Relaxed surfaces of CoSi (P213)

Miller indices refer to the conventional cell with roughly a = 4.3 Å. A slab's termination, or an adsorbate's site, needn't be the most stable one. Unless it was free, the lattice is the bulk crystal's, which may come from another functional.

A (100) slab (12 Co and 12 Si atoms), relaxed in LDA:
24
Lattice="4.3504 0 0 0 4.3504 0 0 0 25.8033" pbc="T T F"
Si 0.487 2.546 7.108
Co 2.651 1.76 7.163
Si 2.601 3.943 7.73
Co 0.461 0.417 7.935
Si 1.774 1.772 9.234
Co 3.913 2.642 9.217
Si 3.937 0.411 10.03
Co 1.718 3.891 10.09
Co 2.626 1.724 11.365
Si 0.403 2.585 11.414
Si 2.579 3.948 12.214
Co 0.455 0.462 12.267
Co 3.896 2.638 13.537
Si 1.771 1.773 13.59
Si 3.947 0.41 14.39
Co 1.725 3.899 14.439
Co 2.633 1.716 15.714
Si 0.413 2.586 15.774
Co 0.437 0.467 16.587
Si 2.577 3.947 16.569
Co 3.889 2.592 17.869
Si 1.75 1.768 18.073
Co 1.699 3.936 18.64
Si 3.864 0.371 18.695

A (110) slab (16 Co and 16 Si atoms), relaxed in LDA:
32
Lattice="4.3504 0 0 0 6.1524 0 0 0 25.9328" pbc="T T F"
Si 1.72 0.141 7.071
Si 2.638 2.553 7.596
Co 3.873 0.672 7.652
Co 0.504 3.002 8.276
Co 2.614 4.648 8.44
Si 0.39 5.14 8.961
Co 1.709 0.879 9.202
Si 3.941 1.535 9.708
Si 1.777 3.101 10.076
Si 2.586 5.57 10.644
Co 3.891 3.734 10.659
Co 0.467 0.001 11.312
Co 2.629 1.541 11.567
Si 0.404 2.108 12.193
Co 1.716 3.965 12.189
Si 3.945 4.617 12.763
Si 1.77 6.149 13.17
Co 3.891 0.649 13.744
Si 2.579 2.506 13.74
Co 0.454 3.073 14.366
Co 2.642 4.613 14.62
Co 1.716 0.88 15.273
Si 0.41 5.197 15.288
Si 3.952 1.513 15.857
Si 1.766 3.079 16.225
Co 3.884 3.735 16.731
Si 2.565 5.627 16.972
Co 0.439 6.119 17.493
Co 2.68 1.612 17.657
Si 0.463 2.061 18.337
Co 1.698 3.942 18.28
Si 3.895 4.474 18.862

A (201) slab (24 Co and 24 Si atoms), relaxed in LDA:
48
Lattice="4.3504 0 0 0 9.7278 0 0 0 24.3581" pbc="T T F"
Si 2.629 3.381 7.008
Si 1.69 0.788 7.246
Co 1.7 8.205 7.172
Co 2.648 5.625 7.297
Si 3.909 8.921 7.284
Si 0.449 6.324 7.423
Co 0.485 4.043 7.493
Co 3.858 1.555 7.619
Si 2.607 7.232 8.932
Co 1.689 2.283 8.996
Si 1.78 4.703 9.183
Co 2.622 9.524 9.157
Si 3.928 3.101 9.306
Co 0.479 7.993 9.413
Co 3.927 5.485 9.546
Si 0.385 0.527 9.55
Si 2.576 1.407 10.904
Co 1.731 6.187 10.922
Co 2.629 3.692 11.077
Si 1.78 8.568 11.155
Co 0.451 2.16 11.337
Si 3.952 6.984 11.257
Si 0.404 4.438 11.502
Co 3.897 9.365 11.49
Co 1.722 0.363 12.869
Si 2.579 5.29 12.857
Co 2.627 7.568 13.021
Si 1.777 2.743 13.101
Si 3.955 1.16 13.203
Co 0.453 6.036 13.281
Co 3.906 3.541 13.436
Si 0.401 8.321 13.454
Co 1.751 4.243 14.812
Si 2.561 9.201 14.808
Co 2.654 1.735 14.946
Si 1.753 6.627 15.053
Co 0.447 0.203 15.201
Si 3.955 5.025 15.175
Si 0.432 2.496 15.427
Co 3.864 7.444 15.362
Co 1.683 8.173 16.739
Si 2.624 3.404 16.935
Co 2.661 5.685 16.865
Si 1.733 0.807 17.074
Co 0.473 4.103 17.061
Si 3.865 8.94 17.112
Co 3.875 1.522 17.186
Si 0.454 6.346 17.35

A (210) slab (24 Co and 24 Si atoms), relaxed in LDA:
48
Lattice="4.3504 0 0 0 9.7278 0 0 0 26.0558" pbc="T T F"
Si 2.613 1.364 7.232
Si 1.717 5.092 7.705
Co 0.425 1.696 7.866
Co 1.76 9.218 8.113
Co 3.877 5.473 8.451
Co 2.625 3.174 8.561
Si 3.956 9.463 8.596
Si 2.595 7.265 8.825
Si 0.392 3.47 9.226
Si 1.759 1.188 9.599
Co 0.506 7.569 9.722
Co 1.708 5.21 9.965
Co 3.882 1.581 10.341
Co 2.627 8.946 10.48
Si 3.941 5.673 10.656
Si 2.587 3.349 10.9
Si 0.402 9.287 11.232
Si 1.776 6.993 11.502
Co 0.464 3.69 11.698
Co 1.71 1.333 11.861
Co 3.896 7.426 12.256
Co 2.638 5.068 12.429
Si 3.943 1.765 12.597
Si 2.583 9.184 12.846
Si 0.408 5.408 13.21
Si 1.767 3.099 13.458
Co 0.463 9.524 13.627
Co 1.72 7.165 13.8
Co 3.885 3.531 14.195
Co 2.639 1.174 14.358
Si 3.952 7.599 14.554
Si 2.577 5.304 14.824
Si 0.412 1.515 15.155
Si 1.765 8.918 15.4
Co 0.452 5.645 15.576
Co 1.707 3.283 15.714
Co 3.883 9.382 16.091
Co 2.682 7.022 16.334
Si 3.934 3.676 16.457
Si 2.567 1.394 16.83
Si 0.419 7.327 17.231
Co 0.45 1.69 17.494
Si 1.781 5.129 17.46
Co 1.701 9.119 17.605
Co 3.935 5.374 17.943
Co 2.6 3.168 18.189
Si 3.892 9.5 18.351
Si 0.438 3.499 18.824
